Relaxed surfaces of U2SiOs3 (P63/mmc)

Miller indices refer to the conventional cell with roughly a = 5.6 Å, c = 7.5 Å. A slab's termination, or an adsorbate's site, needn't be the most stable one. Unless it was free, the lattice is the bulk crystal's, which may come from another functional.

A (0001) slab (12 Os, 4 Si and 8 U atoms, net moment 11.9 μB), relaxed in r2SCAN with the first 10 atoms held:
24
Lattice="5.5637 0 0 -2.7818 4.8183 0 0 0 30.0002" pbc="T T F"
U 2.782 1.606 12.066
Os 0 1.637 13.391
Os -1.364 4 13.391
Os 1.364 4 13.391
U 2.782 1.606 14.716
Si 0 0 15.284
U 0 3.212 15.853
Os 1.418 0.818 17.178
Os 4.146 0.818 17.178
Os 2.782 3.181 17.178
Si 0 0 7.848
U 0 3.212 8.244
Os 1.463 0.845 9.575
Os 4.1 0.845 9.575
Os 2.782 3.129 9.575
U 0 3.212 10.998
Si 0 0 11.429
U 0 3.212 18.631
Si 0 0 19.081
U 2.782 1.606 19.481
Os 0 1.642 20.946
Os -1.36 3.997 20.946
Os 1.36 3.997 20.946
U 2.782 1.606 22.116

A (0001) slab (24 Os, 8 Si and 16 U atoms, net moment 24.5 μB), relaxed in r2SCAN with the first 22 atoms held:
48
Lattice="5.5637 0 0 0 9.6366 0 0 0 30.5686" pbc="T T F"
U 2.782 1.606 12.066
U 0 6.424 12.066
Os 0 1.637 13.391
Os 1.364 4 13.391
Os 4.199 4 13.391
Os 2.782 6.455 13.391
Os 1.418 8.818 13.391
Os 4.146 8.818 13.391
U 2.782 1.606 14.716
U 0 6.424 14.716
Si 0 0 15.284
Si 2.782 4.818 15.284
U 0 3.212 15.853
U 2.782 8.03 15.853
Os 1.418 0.818 17.178
Os 4.146 0.818 17.178
Os 2.782 3.181 17.178
Os 1.364 5.637 17.178
Os 4.199 5.637 17.178
Os 0 8 17.178
U 0 3.212 18.503
U 2.782 8.03 18.503
Si 0 0 7.844
U 2.782 8.025 8.311
U 0 3.281 8.399
Os 1.468 0.873 9.562
Os 4.095 0.873 9.562
Os 2.782 3.208 9.618
Os 1.369 5.651 9.628
Os 4.195 5.651 9.628
Os 0 7.933 9.562
U 2.782 8.078 11.027
U 0 3.179 11.066
Si 0 0 11.415
Si 2.782 4.829 11.503
Si 0 9.626 19.066
Si 2.782 4.819 19.153
U 2.782 1.64 19.503
U 0 6.376 19.541
Os 1.413 8.804 20.941
Os 4.151 8.804 20.941
Os 0 1.61 20.951
Os 1.314 3.945 21.007
Os 4.25 3.945 21.007
Os 2.782 6.522 21.007
U 2.782 1.537 22.169
U 0 6.43 22.258
Si 2.782 4.819 22.725

A (10-11) slab (36 Os, 12 Si and 24 U atoms, net moment 34.5 μB), relaxed in r2SCAN:
72
Lattice="5.5637 0 0 0 17.954 0 0 0 27.6163" pbc="T T F"
Si 0 3.13 7.955
U 2.782 6.563 8.33
Os 0 0.815 8.415
U 0 15.127 8.367
U 2.782 1.455 8.623
Os 2.782 10.448 8.695
U 0 10.478 8.706
Os 1.439 4.356 9.402
Os 4.125 4.356 9.402
Os 1.438 12.923 9.388
Os 4.126 12.923 9.388
Si 2.782 14.988 9.755
Si 0 6.273 9.919
Os 1.374 17.054 9.923
Os 4.189 17.054 9.923
Os 1.407 8.328 10.052
Os 4.156 8.328 10.052
U 0 1.908 10.748
U 2.782 10.774 11.068
Os 2.782 3.072 11.269
Os 0 12.019 11.399
U 0 14.797 11.373
Si 2.782 0.528 11.621
U 2.782 6.043 11.551
Si 0 9.486 11.832
Os 2.782 15.997 12.048
U 0 4.175 12.177
Os 0 7.047 12.221
U 2.782 13.159 12.267
U 0 17.2 12.65
U 2.782 8.232 12.951
Os 1.38 1.75 13.349
Os 4.184 1.75 13.349
Os 1.382 10.722 13.525
Os 4.182 10.722 13.525
Si 2.782 3.805 13.808
Si 0 12.782 13.808
Os 1.382 14.841 14.091
Os 4.182 14.841 14.091
Os 1.38 5.859 14.267
Os 4.184 5.859 14.267
U 2.782 17.331 14.665
U 0 8.363 14.967
U 2.782 12.405 15.35
Os 0 0.563 15.396
U 0 3.434 15.439
Os 2.782 9.566 15.568
Si 0 16.077 15.784
Si 2.782 7.081 15.995
U 2.782 1.567 16.065
U 0 10.767 16.243
Os 0 13.545 16.218
Os 2.782 4.537 16.348
U 2.782 14.789 16.548
U 0 5.701 16.869
Os 1.407 17.235 17.564
Os 4.156 17.235 17.564
Si 0 1.337 17.697
Os 1.374 8.509 17.693
Os 4.189 8.509 17.693
Si 2.782 10.575 17.861
Os 1.439 3.254 18.214
Os 4.125 3.254 18.214
Os 1.438 12.64 18.228
Os 4.126 12.64 18.228
U 0 15.085 18.91
Os 2.782 15.115 18.921
U 2.782 6.154 18.993
Os 0 6.794 19.201
U 0 10.436 19.25
U 2.782 1.046 19.287
Si 0 4.479 19.661

A (10-12) slab (24 Os, 8 Si and 16 U atoms, net moment 24.6 μB), relaxed in r2SCAN with the first 18 atoms held:
48
Lattice="5.5637 0 0 0 12.257 0 0 0 27.2313" pbc="T T F"
Os 2.782 0.776 11.65
U 0 4.847 11.581
Si 2.782 3.233 12.127
Si 0 9.361 12.127
Os 2.782 5.69 12.604
U 0 1.619 12.673
Os 1.418 11.175 13.11
Os 4.146 11.175 13.11
U 2.782 8.45 13.566
U 0 6.484 13.665
Os 1.364 3.759 14.121
Os 4.199 3.759 14.121
U 2.782 1.059 14.559
Os 0 9.244 14.627
Si 2.782 5.573 15.104
Si 0 11.702 15.104
Os 0 1.902 15.582
U 2.782 10.088 15.65
U 0 1.546 7.891
Os 1.364 11.275 8.372
Os 4.2 11.275 8.372
U 2.782 8.669 8.649
Os 0 4.638 9
Si 2.782 0.784 9.191
Si 0 6.997 9.216
U 2.782 5.121 9.605
Os 0 9.389 9.562
Os 1.382 2.599 10.077
Os 4.181 2.599 10.077
U 0 12.194 10.626
U 2.782 10.285 10.782
Os 1.45 7.529 11.153
Os 4.113 7.529 11.153
Os 1.331 7.406 16.078
Os 4.232 7.406 16.078
U 0 4.649 16.45
U 2.782 2.74 16.605
Os 1.399 0.079 17.154
Os 4.164 0.079 17.154
U 0 9.813 17.626
Os 2.782 5.545 17.67
Si 0 1.894 18.04
Si 2.782 7.938 18.016
Os 2.782 10.297 18.232
U 0 6.265 18.582
Os 1.418 3.659 18.859
Os 4.145 3.659 18.859
U 2.782 1.131 19.34

A (10-13) slab (30 Os, 10 Si and 20 U atoms, net moment 32.7 μB), relaxed in r2SCAN with the first 18 atoms held:
60
Lattice="5.5637 0 0 2.7818 16.3191 0 0 0 26.4011" pbc="T T F"
Os 4.146 13.655 11.244
Os 6.981 13.655 11.244
U 2.782 0.071 11.306
Os 5.564 4.087 11.982
Si 2.782 7.783 12.183
Os 5.564 11.48 12.383
Os 1.418 1.912 13.122
Os 4.146 1.912 13.122
U 2.782 15.495 13.059
U 2.782 4.674 13.17
Si 5.564 13.809 13.301
U 5.564 6.625 13.432
Os 4.199 9.387 13.48
Os 6.928 9.387 13.48
U 2.782 12.123 13.543
Os 5.564 16.138 14.218
Si 5.564 3.516 14.419
Os 2.782 7.212 14.62
Si 2.782 16.197 7.792
Os 2.782 3.632 8.305
U 5.564 7.634 8.597
U 2.782 13.073 8.675
Si 2.782 5.928 8.919
U 5.564 15.196 8.882
Os 1.458 1.425 8.963
Os 4.105 1.425 8.963
U 5.564 3.954 8.968
Os 4.162 10.338 8.959
Os 6.966 10.338 8.959
Os 2.782 8.243 9.658
Si 5.564 12.105 9.915
Os 2.782 15.649 10.163
U 2.782 3.428 10.85
Os 1.32 6.154 10.897
Os 4.243 6.154 10.897
Si 5.564 1.699 11.024
U 5.564 8.938 11.012
U 2.782 10.922 11.172
U 5.564 11.184 15.205
U 5.564 0.435 15.398
Os 4.154 13.956 15.379
Os 6.973 13.956 15.379
Si 2.782 9.617 15.495
U 2.782 2.371 15.574
Os 1.448 5.167 15.705
Os 4.116 5.167 15.705
U 5.564 7.944 15.775
Si 5.564 15.577 16.632
Os 2.782 12.076 16.78
Os 5.564 3.061 16.939
Os 4.178 9.886 17.486
Os 6.95 9.886 17.486
U 2.782 7.342 17.606
U 5.564 12.44 17.6
Os 1.372 0.943 17.677
Os 4.191 0.943 17.677
Si 5.564 5.409 17.691
U 2.782 3.637 17.949
U 2.782 14.634 17.859
Os 5.564 7.741 18.29

A (11-22) slab (30 Os, 10 Si and 20 U atoms, net moment 32.2 μB), relaxed in r2SCAN with the first 18 atoms held:
60
Lattice="9.3981 0 0 0 9.6366 0 0 0 26.63" pbc="T T F"
U 4.916 1.606 11.41
U 0.217 3.212 11.41
Os 5.984 6.455 12.194
Os 1.285 8 12.194
U 7.052 1.606 12.978
U 2.353 3.212 12.978
Si 2.811 0 13.315
Os 0.445 0.818 13.337
Os 5.144 4 13.337
Si 7.51 4.818 13.315
Os 0.477 5.637 13.293
Os 5.176 8.818 13.293
U 3.269 6.424 13.651
U 7.968 8.03 13.651
Os 4.337 1.637 14.436
Os 9.036 3.181 14.436
U 5.405 6.424 15.22
U 0.706 8.03 15.22
Os 4.502 7.774 8.2
U 0.731 1.544 8.535
U 5.43 3.285 8.56
Si 1.417 4.737 8.823
Os 3.714 5.53 8.838
Os 8.557 8.842 8.86
Si 6.062 9.609 8.891
U 1.67 8.03 9.031
Os 3.747 0.661 9.06
Os 8.58 3.991 9.081
U 6.666 6.547 9.125
Os 7.516 1.645 9.88
Os 2.885 3.084 9.902
U 8.741 6.417 10.791
U 3.999 8.001 10.867
Os 6.764 4.004 11.029
Os 2.074 5.672 11.046
Si 9.13 0.032 11.079
Os 2.057 0.798 11.062
Si 4.43 4.797 11.072
Os 6.833 8.793 11.129
Os 8.187 0.844 15.501
Os 3.547 3.965 15.584
Si 1.191 4.839 15.558
Os 8.256 5.632 15.601
Os 3.565 8.839 15.568
Si 5.89 9.604 15.551
U 1.622 1.635 15.763
U 6.279 3.22 15.839
Os 2.737 6.553 16.728
Os 7.504 7.992 16.75
U 8.354 3.09 17.505
Os 6.439 5.646 17.549
U 3.952 1.606 17.599
Os 1.874 8.975 17.57
Si 8.958 0.028 17.739
Os 6.463 0.794 17.77
Os 1.907 4.107 17.792
Si 4.204 4.899 17.807
U 0.192 6.351 18.07
U 4.89 8.092 18.095
Os 1.119 1.863 18.43
